Relaxed crystal structures

ScTeBr (Pmmn), relaxed in r2SCAN+D4:
{"group": "Pmmn", "origin": 2, "cell": {"a": 3.958, "b": 5.816, "c": 7.995}, "sites": [["Sc", "2a", 0.25, 0.25, 0.1419], ["Te", "2b", 0.25, 0.75, 0.1254], ["Br", "2b", 0.25, 0.75, 0.6342]]}

ZrNBr (Pmmn), relaxed in r2SCAN+D4:
{"group": "Pmmn", "origin": 2, "cell": {"a": 3.613, "b": 4.104, "c": 8.832}, "sites": [["Zr", "2a", 0.25, 0.25, 0.1001], ["N", "2b", 0.25, 0.75, 0.0312], ["Br", "2b", 0.25, 0.75, 0.6635]]}

ScOBr (Pmmn), relaxed in r2SCAN+D4:
{"group": "Pmmn", "origin": 2, "cell": {"a": 3.549, "b": 3.939, "c": 8.743}, "sites": [["Sc", "2a", 0.25, 0.25, 0.1054], ["O", "2b", 0.25, 0.75, 0.0315], ["Br", "2b", 0.25, 0.75, 0.6687]]}

RhOBr (Pmmn), relaxed in r2SCAN+D4:
{"group": "Pmmn", "origin": 2, "cell": {"a": 3.337, "b": 3.991, "c": 8.031}, "sites": [["Rh", "2a", 0.25, 0.25, 0.1085], ["O", "2b", 0.25, 0.75, 0.0565], ["Br", "2b", 0.25, 0.75, 0.672]]}

RhOF (Pmmn), relaxed in r2SCAN+D4:
{"group": "Pmmn", "origin": 2, "cell": {"a": 3.089, "b": 4.019, "c": 5.545}, "sites": [["Rh", "2a", 0.25, 0.25, 0.1557], ["O", "2b", 0.25, 0.75, 0.0799], ["F", "2b", 0.25, 0.75, 0.6092]]}

AuOBr (P21/c), relaxed in r2SCAN+D4:
{"group": "P2_1/c", "cell": {"a": 9.26, "b": 4.197, "c": 6.842, "beta": 111.74}, "sites": [["Au", "4e", 0.8903, 0.2429, 0.0502], ["O", "4e", 0.101, 0.0023, 0.1989], ["Br", "4e", 0.649, 0.5012, 0.8538]]}

AuOBr (Cmme), relaxed in r2SCAN+D4:
{"group": "Cmme", "cell": {"a": 6.071, "b": 10.948, "c": 8.909}, "sites": [["Au", "4a", 0.25, 0, 0], ["Au", "4g", 0, 0.25, 0.1596], ["O", "8m", 0, 0.1213, 0.9901], ["Br", "8m", 0, 0.0935, 0.3448]]}

AuSBr (P21/c), relaxed in r2SCAN+D4:
{"group": "P2_1/c", "cell": {"a": 10.01, "b": 4.544, "c": 7.438, "beta": 110.97}, "sites": [["Au", "4e", 0.8821, 0.2386, 0.0533], ["S", "4e", 0.1205, 0.0716, 0.2033], ["Br", "4e", 0.6376, 0.4062, 0.876]]}

CuSBr (P21/c), relaxed in r2SCAN+D4:
{"group": "P2_1/c", "cell": {"a": 10.176, "b": 4.423, "c": 7.081, "beta": 115.64}, "sites": [["Cu", "4e", 0.8807, 0.241, 0.0653], ["S", "4e", 0.1038, 0.0491, 0.1772], ["Br", "4e", 0.649, 0.4332, 0.9033]]}

AuSeBr (P21/c), relaxed in r2SCAN+D4:
{"group": "P2_1/c", "cell": {"a": 10.17, "b": 4.713, "c": 7.642, "beta": 111.06}, "sites": [["Au", "4e", 0.8788, 0.2418, 0.0527], ["Se", "4e", 0.1271, 0.0889, 0.204], ["Br", "4e", 0.6343, 0.3909, 0.8824]]}

GaOBr (Pca21), relaxed in r2SCAN+D4:
{"group": "Pca2_1", "cell": {"a": 5.719, "b": 8.78, "c": 5.099}, "sites": [["Ga", "4a", 0.0855, 0.098, 0.28], ["O", "4a", 0.1286, 0.0383, 0.6266], ["Br", "4a", -0.0063, 0.3396, 0.1759]]}
